Relaxed point defects in CaAl2O4 (Pnma)

Each is one defect in a periodic cell, named by the atoms that it adds and removes. Nearby atoms may have rearranged, and its site needn't be the most stable one. Unless it was free, the lattice is the bulk crystal's, which may come from another functional.

One Al vacancy (Al31Ca16O64, charge +3), loosely relaxed in r2SCAN:
111
Lattice="-8.907 -5.7335 0 8.907 -5.7335 0 0 -5.7335 10.3142" pbc="T T T"
O 1.017 -9.349 0.226
O -7.889 -6.418 0.227
O 0.924 -6.614 0.299
O 0.926 -3.423 0.301
O 3.801 -9.327 0.734
O 3.779 -6.456 0.722
O -5.105 -6.44 0.735
O 3.779 -3.578 0.723
Al -0.734 -9.355 1.093
Al -3.882 -7.887 1.136
Al 5.027 -7.88 1.134
Al 8.174 -6.411 1.092
Al -3.879 -5.017 1.147
Al -0.686 -6.615 1.211
Al 4.99 -5.017 1.167
Al -0.682 -3.417 1.21
Ca 2.064 -5.018 1.337
O -2.577 -6.441 1.539
O -2.577 -3.592 1.537
Ca 2.184 -10.75 1.628
O -2.634 -9.31 1.585
O 6.272 -6.455 1.584
Ca -6.705 -7.862 1.672
Ca 2.202 -7.904 1.672
O -0.306 -5.018 2.077
O -0.227 -10.749 2.233
O -0.232 -7.968 2.287
O -0.233 -2.064 2.287
O -4.666 -7.876 2.932
O 4.241 -7.891 2.931
O -4.655 -5.016 2.935
O 4.216 -5.016 2.922
Ca -2.322 -10.751 3.535
O 1.817 -12.175 3.604
O 1.816 -9.323 3.603
Ca -2.312 -7.889 3.569
Ca 6.595 -7.879 3.568
O 1.8 -6.453 3.574
Ca -2.28 -5.017 3.558
O 1.8 -3.579 3.574
Al 0.554 -10.75 3.998
Al -8.344 -7.868 4.04
Al 0.564 -7.899 4.04
Al 0.61 -5.016 4.033
Al -5.196 -9.324 4.071
Al 3.737 -9.322 4.104
Al -5.17 -6.444 4.103
Al 3.712 -6.442 4.072
O -0.708 -12.177 4.385
O -0.708 -9.323 4.385
O -0.657 -6.444 4.409
O -0.658 -3.59 4.409
O -3.455 -9.317 4.966
O 5.478 -9.32 4.971
O 5.452 -6.452 4.966
O -3.428 -6.449 4.972
O -5.487 -10.75 5.343
O -5.479 -7.875 5.35
O 3.428 -7.891 5.35
O 3.45 -10.75 5.363
O 0.656 -13.571 5.948
O 0.652 -10.75 5.883
O 0.656 -7.931 5.948
O 0.698 -5.017 5.925
Al -0.631 -12.156 6.192
Al -3.76 -10.751 6.206
Al 5.205 -10.751 6.228
Al -0.631 -9.345 6.193
Al -3.741 -7.888 6.213
Al 5.165 -7.881 6.212
Al 8.362 -9.314 6.302
Al -0.544 -6.454 6.304
O -1.813 -13.601 6.727
O -1.853 -10.752 6.693
O -1.812 -7.903 6.726
O -1.786 -5.018 6.743
Ca 2.299 -12.157 6.785
Ca -6.606 -9.303 6.772
Ca 2.299 -9.344 6.787
Ca 2.301 -6.465 6.773
O -4.233 -12.184 7.388
O 4.722 -12.192 7.382
O -4.233 -9.318 7.388
O 4.722 -9.311 7.383
O 0.245 -15.009 8.118
O 0.138 -12.036 8.058
O 0.138 -9.468 8.059
O 0.246 -6.492 8.118
Ca -2.194 -12.212 8.647
Ca -2.193 -9.289 8.649
O 2.631 -13.607 8.75
O 2.88 -10.753 8.677
Ca 6.776 -9.318 8.699
Ca -2.131 -6.447 8.698
O -6.239 -10.751 8.756
O -0.058 -10.752 8.823
O 2.632 -7.897 8.751
Al -4.997 -12.186 9.179
Al 3.949 -12.197 9.166
Al -4.996 -9.316 9.177
Al 3.948 -9.305 9.167
Al -8.147 -10.752 9.261
Al 0.788 -13.649 9.353
Al 0.787 -7.853 9.357
O -3.746 -13.612 9.569
O -3.67 -10.751 9.582
O 5.222 -10.75 9.615
O -3.747 -7.889 9.567
O -1.032 -13.607 10.134
O 7.895 -10.748 10.125
O -1.031 -7.892 10.133

One Al vacancy (Al31Ca16O64, charge +2, atomic moments summing to 0.9 μB), loosely relaxed in r2SCAN:
111
Lattice="-8.907 -5.7335 0 8.907 -5.7335 0 0 -5.7335 10.3142" pbc="T T T"
O 1.02 -9.35 0.243
O -7.886 -6.426 0.245
O 0.936 -6.604 0.31
O 0.939 -3.443 0.312
O 3.804 -9.335 0.746
O 3.775 -6.462 0.734
O -5.102 -6.444 0.748
O 3.776 -3.585 0.735
Al -0.733 -9.362 1.092
Al -3.884 -7.895 1.145
Al 5.025 -7.884 1.144
Al 8.174 -6.417 1.092
Al -0.675 -6.623 1.21
Al -3.877 -5.022 1.16
Al 4.985 -5.023 1.173
Al -0.669 -3.42 1.207
Ca 2.064 -5.022 1.379
O -2.577 -6.447 1.544
O -2.575 -3.598 1.542
Ca 2.182 -10.756 1.637
O -2.637 -9.318 1.587
O 6.27 -6.46 1.588
Ca -6.708 -7.869 1.682
Ca 2.2 -7.91 1.681
O -0.311 -5.023 2.088
O -0.233 -10.755 2.241
O -0.238 -7.974 2.293
O -0.24 -2.071 2.295
O -4.667 -7.881 2.943
O 4.24 -7.899 2.942
O -4.657 -5.023 2.948
O 4.214 -5.023 2.935
Ca -2.327 -10.757 3.54
O 1.816 -12.182 3.613
O 1.815 -9.33 3.612
Ca -2.314 -7.894 3.574
Ca 6.592 -7.886 3.574
O 1.799 -6.461 3.587
Ca -2.281 -5.023 3.566
O 1.799 -3.586 3.587
Al 0.552 -10.757 4.002
Al -8.347 -7.875 4.044
Al 0.561 -7.905 4.045
Al 0.607 -5.023 4.044
Al -5.194 -9.332 4.091
Al 3.736 -9.328 4.121
Al -5.17 -6.452 4.121
Al 3.714 -6.449 4.09
O -0.708 -12.183 4.392
O -0.708 -9.329 4.392
O -0.657 -6.451 4.418
O -0.658 -3.596 4.418
O -3.455 -9.322 4.971
O 5.476 -9.325 4.976
O -3.43 -6.456 4.976
O 5.451 -6.458 4.971
O -5.488 -10.757 5.361
O 3.444 -10.757 5.379
O -5.482 -7.884 5.367
O 3.424 -7.896 5.367
O 0.646 -10.757 5.891
O 0.69 -5.023 5.937
O 0.648 -13.579 5.955
O 0.649 -7.935 5.958
Al -0.637 -12.165 6.199
Al -3.767 -10.756 6.209
Al 5.193 -10.757 6.23
Al -0.638 -9.35 6.199
Al -3.749 -7.892 6.217
Al 5.157 -7.889 6.215
Al 8.356 -9.322 6.315
Al -0.55 -6.458 6.315
O -1.819 -13.606 6.735
O -1.856 -10.758 6.701
O -1.818 -7.908 6.735
Ca 2.291 -12.172 6.778
Ca -6.611 -9.314 6.783
Ca 2.292 -9.343 6.781
Ca 2.297 -6.467 6.784
O -1.795 -5.024 6.754
O -4.236 -12.19 7.398
O 4.708 -12.195 7.393
O -4.236 -9.324 7.398
O 4.708 -9.319 7.394
O 0.245 -15.015 8.127
O 0.139 -12.045 8.061
O 0.138 -9.478 8.062
O 0.246 -6.498 8.128
Ca -2.193 -12.219 8.655
O 2.882 -10.758 8.679
Ca -2.193 -9.291 8.658
Ca 6.774 -9.325 8.713
Ca -2.133 -6.454 8.712
O 2.625 -13.605 8.757
O -6.24 -10.756 8.77
O -0.064 -10.757 8.824
O 2.627 -7.907 8.76
Al -5 -12.192 9.19
Al 3.953 -12.218 9.182
Al -5.001 -9.32 9.188
Al 3.953 -9.297 9.183
Al -8.161 -10.756 9.282
Al 0.777 -13.651 9.375
Al 0.78 -7.859 9.383
O -3.749 -13.612 9.575
O -3.67 -10.756 9.592
O 5.201 -10.757 9.611
O -3.749 -7.901 9.574
O -1.032 -13.61 10.131
O 7.895 -10.755 10.126
O -1.031 -7.899 10.13
